Relaxed surfaces of NMn2Ru4 (P-3m1)

Miller indices refer to the conventional cell with roughly a = 2.7 Å, c = 13.0 Å. A slab's termination, or an adsorbate's site, needn't be the most stable one. Unless it was free, the lattice is the bulk crystal's, which may come from another functional.

A (0001) slab (8 Mn, 4 N and 16 Ru atoms), relaxed in r2SCAN:
28
Lattice="4.7482 0 0 0 5.5213 0 0 0 27.398" pbc="T T F"
N 4.731 2.636 7.52
N 2.356 4.266 7.52
Mn 1.586 2.836 8.349
Mn 3.96 4.066 8.349
Mn 1.549 0.051 8.464
Mn 3.923 1.329 8.463
Ru 0.811 1.394 10.576
Ru 3.168 2.768 10.554
Ru 0.794 4.133 10.554
Ru 3.185 5.508 10.577
Ru 1.584 0 12.65
Ru 3.958 1.38 12.65
Ru 1.59 2.762 12.657
Ru 3.964 4.14 12.657
Ru 3.171 0.001 14.741
Ru 0.797 1.379 14.741
Ru 3.177 2.76 14.748
Ru 0.803 4.141 14.748
Ru 1.592 0.008 16.844
Ru 3.966 1.372 16.844
Ru 1.575 2.747 16.821
Ru 3.949 4.154 16.821
Mn 3.212 2.811 18.934
Mn 0.838 4.09 18.935
Mn 3.174 0.075 19.049
Mn 0.8 1.305 19.049
N 2.404 1.505 19.878
N 0.03 5.396 19.878

A (0001) slab (4 Mn, 2 N and 8 Ru atoms), relaxed in r2SCAN with the first 4 atoms held:
14
Lattice="2.7607 0 0 0 4.7482 0 0 0 25.2707" pbc="T T F"
Ru 1.38 0.826 11.776
Ru 0 3.2 11.776
Ru 0 1.604 13.87
Ru 1.38 3.978 13.87
Mn 1.38 0.835 7.229
Mn 0 3.209 7.229
N 0 0.018 8.451
N 1.38 2.392 8.451
Mn 0 1.598 9.658
Mn 1.38 3.972 9.658
Ru 1.38 0.816 15.981
Ru 0 3.19 15.981
Ru 0 1.599 18.003
Ru 1.38 3.973 18.003

A (01-11) slab (20 Mn, 10 N and 40 Ru atoms), relaxed in r2SCAN:
70
Lattice="5.4924 0 0 -1.3769 13.1967 0 0 0 25.746" pbc="T T F"
Ru -0.061 10.005 7.44
Ru 2.686 10.005 7.44
Mn 1.404 12.306 7.397
Mn 4.151 12.306 7.397
N 1.383 0.398 7.941
N 4.129 0.398 7.941
Ru -0.03 5.921 8.177
Ru 2.716 5.921 8.177
Mn -0.006 1.779 8.44
Mn 2.74 1.779 8.44
Ru 1.343 8.094 8.478
Ru 4.089 8.094 8.478
Ru 1.379 4.003 9.229
Ru 4.125 4.003 9.229
Ru 1.317 10.491 9.548
Ru 4.063 10.491 9.548
Mn 0.003 12.738 9.826
Mn 2.749 12.738 9.826
Ru 1.338 6.361 10.393
Ru 4.084 6.361 10.393
N -0.021 0.828 10.465
N 2.725 0.828 10.465
Ru -0.038 8.569 10.747
Ru 2.708 8.569 10.747
Mn 1.329 2.158 11.018
Mn 4.075 2.158 11.018
Ru -0.02 4.399 11.507
Ru 2.726 4.399 11.507
Ru -0.064 10.938 11.905
Ru 2.682 10.938 11.905
Mn 1.351 13.163 12.286
Mn 4.097 13.163 12.286
Ru -0.043 6.776 12.693
Ru 2.703 6.776 12.693
N 1.33 1.298 12.873
N 4.076 1.298 12.873
Ru 1.326 9.017 13.053
Ru 4.072 9.017 13.053
Mn -0.069 2.63 13.46
Mn 2.678 2.63 13.46
Ru 1.347 4.855 13.841
Ru 4.093 4.855 13.841
Ru 1.302 11.394 14.239
Ru 4.049 11.394 14.239
Mn 1.331 0.439 14.728
Mn 4.077 0.439 14.728
Ru 1.32 7.224 14.999
Ru 4.067 7.224 14.999
N -0.065 1.769 15.281
N 2.681 1.769 15.281
Ru -0.055 9.432 15.353
Ru 2.691 9.432 15.353
Mn 1.279 3.055 15.92
Mn 4.025 3.055 15.92
Ru -0.035 5.302 16.198
Ru 2.711 5.302 16.198
Ru -0.096 11.79 16.517
Ru 2.65 11.79 16.517
Mn -0.081 0.817 17.306
Mn 2.665 0.817 17.306
Ru -0.061 7.699 17.268
Ru 2.685 7.699 17.268
Ru 1.313 9.872 17.569
Ru 4.059 9.872 17.569
N 1.276 2.198 17.805
N 4.023 2.198 17.805
Mn -0.122 3.487 18.349
Mn 2.624 3.487 18.349
Ru 1.343 5.788 18.306
Ru 4.089 5.788 18.306

A (01-12) slab (24 Mn, 12 N and 48 Ru atoms), relaxed in r2SCAN:
84
Lattice="2.7607 0 0 0 27.6302 0 0 0 27.8311" pbc="T T F"
Ru 1.38 20.895 7.432
Ru 0 23.088 7.453
Mn 1.38 0.176 7.837
Mn 1.38 13.971 7.856
N 0 1.542 8.068
N 0 15.339 8.082
Ru 0 25.591 8.142
Ru 0 11.757 8.229
Mn 1.38 3.021 8.461
Mn 1.38 16.808 8.468
Ru 0 19.136 8.737
Ru 0 5.341 8.812
Ru 1.38 10.01 9.546
Ru 0 21.661 9.52
Ru 0 7.825 9.557
Ru 1.38 23.867 9.55
Mn 0 1.017 10.044
Mn 0 14.819 10.069
Ru 1.38 12.557 10.24
Ru 1.38 26.387 10.255
N 1.38 2.404 10.448
N 1.38 16.195 10.465
Mn 0 3.831 10.84
Ru 1.38 6.095 10.937
Mn 0 17.616 10.861
Ru 1.38 19.902 10.908
Ru 1.38 8.605 11.724
Ru 0 10.849 11.708
Ru 1.38 22.451 11.739
Ru 0 24.693 11.737
Mn 1.38 1.842 12.357
Mn 1.38 15.638 12.387
Ru 0 13.401 12.475
Ru 0 27.238 12.453
N 0 3.246 12.75
N 0 17.048 12.768
Mn 1.38 4.666 13.174
Ru 0 6.912 13.188
Mn 1.38 18.479 13.155
Ru 0 20.734 13.164
Ru 0 9.432 13.923
Ru 1.38 11.687 13.892
Ru 0 23.268 13.939
Ru 1.38 25.523 13.908
Ru 1.38 0.413 14.643
Mn 0 2.658 14.657
Ru 1.38 14.22 14.667
Mn 0 16.476 14.676
N 1.38 4.078 15.081
N 1.38 17.907 15.062
Ru 1.38 7.717 15.378
Mn 0 19.317 15.444
Ru 1.38 21.554 15.356
Mn 0 5.483 15.474
Ru 1.38 10.262 16.094
Ru 0 12.504 16.092
Ru 1.38 24.106 16.123
Ru 0 26.35 16.107
Ru 0 1.23 16.894
Ru 0 15.053 16.923
Mn 1.38 3.494 16.991
Mn 1.38 17.339 16.97
N 0 4.921 17.383
N 0 18.76 17.366
Ru 0 8.568 17.577
Ru 0 22.398 17.591
Mn 1.38 6.308 17.787
Mn 1.38 20.135 17.762
Ru 0 11.088 18.281
Ru 1.38 13.295 18.311
Ru 0 24.945 18.285
Ru 1.38 27.13 18.274
Ru 1.38 1.984 19.019
Ru 1.38 15.819 19.094
Mn 0 4.304 19.37
Mn 0 18.148 19.363
Ru 1.38 23.198 19.602
Ru 1.38 9.364 19.689
N 1.38 19.616 19.749
N 1.38 5.783 19.763
Mn 0 7.149 19.994
Mn 0 20.984 19.975
Ru 1.38 11.867 20.379
Ru 0 14.061 20.399
